Relaxed structures: F-43m InP(110) on Ia-3d Y3Al5O12(110)

4 cells of InP(110) on 1 of Y3Al5O12(110), with [1-1-1] along [1-1-1]; the film is strained by +1.8% and +1.8% in the plane and −1.1% along its normal. The learned potential PET-MAD placed the film on the substrate, for up to three pairs of terminations. DFT then relaxed up to 6 Å on each side of the interface, with the rest of the substrate held and the rest of the film rigid, and the same atoms of each slab alone.

The interface (50 Al, 44 In, 120 O, 44 P and 30 Y atoms), relaxed in r2SCAN+rVV10:
288
Lattice="10.3752 0 0 -3.4584 9.7819 0 0 0 57.6" pbc="T T F"
O 2.892 2.296 7.076
O 6.025 1.923 7.174
Y 6.268 4.743 7.429
Al 4.393 2.214 7.842
O -0.396 4.885 7.785
Y 1.126 3.179 7.944
O 2.365 5.058 7.853
O 9.148 1.067 8.071
Al 7.525 1.707 8.164
O 2.607 8.514 8.183
Y 0.945 6.583 8.269
O 4.731 6.338 8.412
O 7.456 6.003 8.523
Al 4.174 7.964 8.477
O 7.617 3.453 8.613
O 4.798 3.785 8.604
O 0.262 8.615 9.147
O 1.243 1.221 9.157
Al -1.569 4.86 9.207
Al 3.474 4.933 9.283
Al 10.16 0.236 9.362
Al 1.756 9.605 9.402
O 5.304 8.722 9.533
O 6.725 1.007 9.625
O 4.188 1.4 9.631
O 2.338 3.563 9.969
O -0.522 6.25 10.032
O 2.372 6.262 10.138
Al 2.487 1.818 10.193
O -0.543 3.616 10.161
O -2.572 8.49 10.225
Y 6.206 6.728 10.268
Al -0.863 7.964 10.298
Y 6.189 3.144 10.428
O 4.669 4.9 10.842
O 7.504 4.935 10.87
O 9.819 0.797 11.077
O 2.14 9.021 11.092
Al 9.49 2.49 11.437
Y 0.882 4.869 11.379
Y 7.756 0.021 11.511
Al 2.604 7.348 11.487
O 2.281 1.379 11.92
O 7.802 2.295 11.908
O 4.287 7.559 11.891
O -0.493 8.421 12.011
Y -2.606 9.163 12.441
Y 4.281 0.581 12.52
O 5.27 2.787 12.488
Al 4.314 4.298 12.456
Al 7.79 5.514 12.492
O 6.797 6.979 12.518
O 0.138 3.12 12.717
O 1.591 6.662 12.717
O 2.621 3.998 12.86
O -0.892 5.784 12.86
O 6.45 0.593 13.381
O 5.654 9.189 13.381
Al 1.729 2.446 13.549
Al 6.917 2.446 13.549
Al 0 7.336 13.549
Al 5.188 7.336 13.549
O 7.383 4.298 13.717
O 4.721 5.483 13.717
O 0.837 0.893 14.238
O 0.892 8.889 14.238
O 3.321 1.771 14.381
O -1.592 8.011 14.381
O 8.508 2.062 14.549
O 3.596 7.72 14.549
Al 9.511 0.611 14.608
Y -0.865 4.28 14.608
Y 2.594 5.502 14.608
Al 2.594 9.171 14.608
O 1.263 3.517 15.07
O 0.467 6.264 15.07
O 6.025 2.625 15.238
O 6.08 7.157 15.238
Y 2.594 0 15.667
Al 4.323 2.446 15.667
Y 6.052 4.891 15.667
Al -2.594 7.336 15.667
O 3.925 4.11 16.096
O 8.18 5.672 16.096
O 9.209 0.083 16.264
O 2.895 9.699 16.264
Y 7.781 1.834 16.726
Al 0.865 3.057 16.726
Al 0.865 6.725 16.726
Y 4.323 7.948 16.726
O -0.837 3.518 16.785
O 2.567 6.264 16.785
O 4.021 1.276 16.953
O -2.292 8.506 16.953
O 1.166 1.358 17.096
O 0.563 8.424 17.096
O 7.054 3.833 17.617
O 5.05 5.949 17.617
Al 0 0 17.785
Al 5.188 0 17.785
Al -1.729 4.891 17.785
Al 3.458 4.891 17.785
O 1.867 3.833 17.953
O -0.138 5.949 17.953
O 6.354 1.358 18.474
O 5.751 8.424 18.474
O 9.209 1.276 18.617
O 2.895 8.506 18.617
Y 2.594 1.834 18.844
Al 6.052 3.057 18.844
O 4.35 3.518 18.785
O 7.754 6.264 18.785
Al 6.052 6.725 18.844
Y -0.865 7.948 18.844
O 4.021 0.083 19.305
O -2.292 9.699 19.305
O -1.263 4.11 19.473
O 2.992 5.672 19.473
Y 7.781 0 19.903
Al -0.865 2.446 19.903
Y 0.865 4.891 19.903
Al 2.594 7.336 19.903
O 0.837 2.625 20.332
O 0.892 7.157 20.332
O 6.45 3.517 20.5
O 5.654 6.264 20.5
Al 4.323 0.611 20.961
O 3.321 2.062 21.021
Y 4.323 4.28 20.961
Y 7.781 5.502 20.961
O -1.592 7.72 21.021
Al -2.594 9.171 20.961
O 8.508 1.771 21.189
O 3.596 8.011 21.189
O 6.025 0.893 21.331
O 6.08 8.889 21.331
O 2.196 4.298 21.852
O -0.467 5.483 21.852
Al 1.729 2.446 22.02
Al 6.917 2.446 22.02
Al 0 7.336 22.02
Al 5.188 7.336 22.02
O 1.263 0.593 22.188
O 0.467 9.189 22.188
O 7.826 4.002 22.704
O 4.282 5.792 22.703
O 5.322 3.137 22.81
O 6.776 6.677 22.831
Y 9.515 0.616 23.095
O 0.132 2.804 23.057
Al -0.837 4.285 23.095
Al 2.576 5.511 23.1
O 1.595 6.973 23.088
Y 2.601 9.121 23.057
O 7.391 1.356 23.509
O 4.719 8.404 23.59
O 2.603 2.26 23.698
O -0.91 7.564 23.682
Y 2.569 0 24.056
Al 4.295 2.486 24.071
Y 6.055 4.902 24.107
Al -2.585 7.339 24.102
O 4.699 0.8 24.433
O -2.97 8.982 24.649
O -0.5 4.882 24.705
O 2.342 4.968 24.768
Al 7.785 1.849 25.142
O 9.45 1.288 25.311
Y 0.921 3.091 25.304
Al 4.335 7.932 25.262
O 4.644 3.626 25.353
O 7.51 6.17 25.387
O 2.623 8.44 25.354
O 7.415 3.518 25.472
Y 1.016 6.643 25.483
O 4.72 6.25 25.57
Al 5.113 0.119 26.032
O 0.161 8.784 26.135
O 1.605 1.003 26.24
Al -1.685 4.897 26.216
O 6.746 0.993 26.301
Al 3.471 4.87 26.326
Al 0.016 0.021 26.359
O 5.295 8.702 26.56
O -0.594 3.584 26.831
O 2.485 3.4 26.884
O -0.695 6.359 26.903
Al -1.11 7.992 26.991
O 4.44 1.298 27.223
Y 5.91 3.113 27.19
O 2.442 6.147 27.214
Y 6.254 6.594 27.279
Al 2.763 1.772 27.367
O -2.672 8.455 27.405
O 7.472 4.814 27.691
O 4.655 4.833 27.801
Y 7.708 0.161 28.081
O 9.771 1.015 28.124
Al 9.189 2.745 28.163
O 7.501 2.283 28.562
In 3.302 5.978 29.167
P 2.579 1.32 29.749
P 2.572 8.514 29.768
In 7.292 4.351 29.944
P 5.834 6.436 30.045
P -0.608 3.785 30.131
In 0.155 1.314 30.272
In 0.183 8.892 30.268
P 6.102 2.612 31.695
P 2.71 5.077 31.651
In 6.816 0.13 31.841
In 3.549 2.673 31.81
P -0.916 7.423 31.958
In 6.855 7.48 32.015
P 9.39 0.057 32.065
In 0.226 5.108 32.065
In 3.508 6.237 33.848
P 2.616 1.395 33.872
In 6.907 3.738 33.866
P 2.588 8.668 33.94
In 0.032 1.431 33.988
P -0.874 3.821 33.972
P 6.065 6.167 34.025
In 0.019 8.747 33.978
In 6.945 0.149 35.992
P 9.523 0.127 35.992
In 3.486 2.595 35.992
P 6.065 2.573 35.992
In 0.028 5.04 35.992
P 2.606 5.018 35.992
P -0.852 7.464 35.992
In 6.945 7.486 35.992
In 0.028 1.372 38.05
P 2.606 1.35 38.05
P -0.852 3.796 38.05
In 6.945 3.818 38.05
P 6.065 6.241 38.05
In 3.486 6.263 38.05
In 0.028 8.709 38.05
P 2.606 8.687 38.05
In 6.945 0.149 40.108
P 9.523 0.127 40.108
In 3.486 2.595 40.108
P 6.065 2.573 40.108
In 0.028 5.04 40.108
P 2.606 5.018 40.108
P -0.852 7.464 40.108
In 6.945 7.486 40.108
In 0.028 1.372 42.166
P 2.606 1.35 42.166
P -0.852 3.796 42.166
In 6.945 3.818 42.166
P 6.065 6.241 42.166
In 3.486 6.263 42.166
In 0.028 8.709 42.166
P 2.606 8.687 42.166
In 6.945 0.149 44.224
P 9.523 0.127 44.224
In 3.486 2.595 44.224
P 6.065 2.573 44.224
In 0.028 5.04 44.224
P 2.606 5.018 44.224
P -0.852 7.464 44.224
In 6.945 7.486 44.224
In 0.04 1.386 46.247
In 6.957 3.832 46.247
In 3.498 6.277 46.247
In 0.04 8.723 46.247
P 2.625 1.373 46.303
P -0.834 3.819 46.303
P 6.083 6.264 46.303
P 2.625 8.71 46.303
P 9.529 0.127 48.325
P 6.07 2.573 48.325
P 2.612 5.018 48.325
P -0.847 7.464 48.325
In 6.959 0.16 48.408
In 3.5 2.606 48.408
In 0.042 5.051 48.408
In 6.958 7.497 48.408
In 0.27 1.71 49.941
In 7.186 4.155 49.941
In 3.728 6.601 49.941
In 0.27 9.046 49.941
P 2.702 1.481 50.584
P -0.756 3.926 50.584
P 6.161 6.372 50.584
P 2.702 8.817 50.584

The strained slab of F-43m InP(110) alone (44 In and 44 P atoms), relaxed in r2SCAN+rVV10:
88
Lattice="10.3752 0 0 -3.4584 9.7819 0 0 0 34.56" pbc="T T F"
P 2.737 1.508 6.793
P -0.721 3.954 6.793
P 6.196 6.399 6.793
P 2.737 8.845 6.793
In 0.306 1.739 7.446
In 7.223 4.184 7.445
In 3.764 6.629 7.446
In 0.306 9.075 7.446
In 6.983 0.175 8.968
In 3.525 2.621 8.968
In 0.067 5.066 8.968
In 6.983 7.511 8.968
P 9.559 0.149 9.062
P 6.1 2.595 9.062
P 2.642 5.04 9.062
P -0.817 7.486 9.062
In 0.072 1.406 11.135
P 2.657 1.393 11.085
P -0.802 3.839 11.085
In 6.989 3.851 11.135
In 3.531 6.297 11.135
P 6.116 6.284 11.085
In 0.072 8.743 11.135
P 2.657 8.73 11.085
P 9.556 0.147 13.165
In 6.978 0.169 13.164
In 3.519 2.614 13.164
P 6.098 2.592 13.165
P 2.639 5.037 13.165
In 0.061 5.059 13.164
P -0.819 7.483 13.165
In 6.978 7.505 13.164
In 0.061 1.391 15.222
P 2.639 1.369 15.222
P -0.819 3.815 15.222
In 6.978 3.837 15.222
In 3.519 6.282 15.222
P 6.098 6.26 15.222
In 0.061 8.728 15.222
P 2.639 8.706 15.222
P 9.556 0.147 17.28
In 6.978 0.169 17.28
In 3.519 2.614 17.28
P 6.098 2.592 17.28
P 2.639 5.037 17.28
In 0.061 5.059 17.28
P -0.819 7.483 17.28
In 6.978 7.505 17.28
In 0.061 1.391 19.338
P 2.639 1.369 19.338
P -0.819 3.815 19.338
In 6.978 3.837 19.338
In 3.519 6.282 19.338
P 6.098 6.26 19.338
In 0.061 8.728 19.338
P 2.639 8.706 19.338
P 9.556 0.147 21.396
In 6.978 0.169 21.396
In 3.519 2.614 21.396
P 6.098 2.592 21.396
P 2.639 5.037 21.396
In 0.061 5.059 21.396
P -0.819 7.483 21.396
In 6.978 7.505 21.396
In 0.073 1.405 23.419
In 6.99 3.851 23.419
In 3.531 6.296 23.419
In 0.073 8.742 23.419
P 2.658 1.393 23.475
P -0.801 3.838 23.475
P 6.116 6.283 23.475
P 2.658 8.729 23.475
P 9.562 0.146 25.497
P 6.103 2.592 25.497
P 2.645 5.037 25.497
P -0.814 7.483 25.497
In 6.992 0.179 25.581
In 3.533 2.625 25.581
In 0.075 5.07 25.581
In 6.992 7.516 25.581
In 0.303 1.729 27.113
In 7.22 4.175 27.113
In 3.761 6.62 27.113
In 0.303 9.066 27.113
P 2.735 1.5 27.756
P -0.723 3.946 27.756
P 6.194 6.391 27.756
P 2.735 8.836 27.756
